Relaxed surfaces of Al9P9S36PbTe2 (P1)

Miller indices refer to the conventional cell with roughly a = 5.7 Å, b = 5.7 Å, c = 44.6 Å, alpha = 88.9°, beta = 89.2°, gamma = 90.6°. A slab's termination, or an adsorbate's site, needn't be the most stable one. Unless it was free, the lattice is the bulk crystal's, which may come from another functional.

A (001) slab (9 Al, 9 P, 1 Pb, 36 S and 2 Te atoms), relaxed in r2SCAN+rVV10 with the first 45 atoms held:
57
Lattice="5.6737 0 0 0.0884 5.6608 0 0 0 56.8578" pbc="T T F"
S 4.504 1.287 11.704
S 1.193 3.785 11.703
P 5.686 2.536 12.837
Al 5.73 5.367 12.839
S 1.151 1.253 13.976
S 4.547 3.819 13.976
S 4.075 0.867 16.199
S 1.623 4.206 16.199
P 2.893 5.367 17.332
Al 5.73 5.367 17.334
S 1.537 0.863 18.469
S 4.161 4.209 18.469
S 4.504 1.287 20.693
S 1.193 3.785 20.692
P 5.685 2.537 21.826
Al 5.731 5.367 21.829
S 1.152 1.255 22.965
S 4.549 3.821 22.967
S 4.073 0.866 25.13
S 1.609 4.227 25.262
P 2.879 5.45 26.328
Al 5.719 5.437 26.353
S 1.528 1.051 27.365
S 4.147 4.421 27.604
Te 1.182 3.838 29.772
Pb 2.256 1.148 30.816
Te 5.378 2.504 31.678
S 2.224 3.639 33.77
S 4.68 0.269 33.978
Al 0.651 4.665 35.007
P 3.493 4.697 35.022
S 4.752 3.478 36.104
S 2.119 0.121 36.208
S 5.081 0.551 38.386
S 1.77 3.049 38.387
P 0.59 1.799 39.52
Al 0.632 4.63 39.522
S 1.727 0.515 40.659
S 5.123 3.082 40.658
S 4.65 0.129 42.882
S 2.199 3.468 42.882
Al 0.632 4.629 44.017
P 3.469 4.629 44.015
S 2.113 0.126 45.152
S 4.737 3.472 45.152
S 4.086 0.839 7.173
S 1.611 4.233 7.173
P 2.893 5.366 8.309
Al 5.73 5.366 8.349
S 1.549 0.866 9.463
S 4.148 4.206 9.463
S 5.077 0.563 47.392
S 1.772 3.036 47.392
P 0.588 1.799 48.541
Al 0.632 4.63 48.506
S 1.705 0.504 49.678
S 5.145 3.095 49.678

A (001) slab (9 Al, 9 P, 1 Pb, 36 S and 2 Te atoms), relaxed in r2SCAN+rVV10 with the first 45 atoms held:
57
Lattice="5.6737 0 0 0.0884 5.6608 0 0 0 56.903" pbc="T T F"
S 4.074 0.866 11.706
S 1.623 4.205 11.706
P 2.893 5.366 12.839
Al 5.729 5.366 12.841
S 1.537 0.863 13.976
S 4.16 4.209 13.976
S 4.504 1.287 16.2
S 1.193 3.785 16.199
P 5.685 2.536 17.333
Al 5.73 5.367 17.335
S 1.151 1.253 18.472
S 4.547 3.819 18.472
S 4.074 0.867 20.695
S 1.623 4.206 20.695
P 2.893 5.367 21.827
Al 5.73 5.367 21.83
S 1.537 0.863 22.965
S 4.161 4.209 22.965
S 4.504 1.287 25.188
S 1.193 3.785 25.188
P 5.686 2.536 26.322
Al 5.73 5.367 26.324
S 1.151 1.253 27.46
S 4.547 3.819 27.461
S 4.075 0.867 29.683
S 1.623 4.206 29.683
P 2.893 5.367 30.816
Al 5.73 5.367 30.818
S 1.537 0.863 31.954
S 4.161 4.209 31.954
S 4.504 1.287 34.177
S 1.193 3.785 34.177
P 5.685 2.537 35.311
Al 5.731 5.367 35.314
S 1.152 1.255 36.449
S 4.549 3.821 36.451
S 4.073 0.866 38.614
S 1.609 4.227 38.747
P 2.879 5.45 39.813
Al 5.719 5.437 39.837
S 1.528 1.051 40.85
S 4.147 4.421 41.089
Te 1.182 3.838 43.256
Pb 2.256 1.148 44.301
Te 5.378 2.504 45.163
S 4.529 1.275 7.178
S 1.165 3.798 7.178
P 5.684 2.537 8.315
Al 5.728 5.367 8.355
S 1.153 1.266 9.469
S 4.542 3.808 9.469
S 2.221 3.651 47.251
S 4.652 0.288 47.483
Al 0.636 4.67 48.474
P 3.476 4.7 48.53
S 4.752 3.488 49.59
S 2.091 0.081 49.732
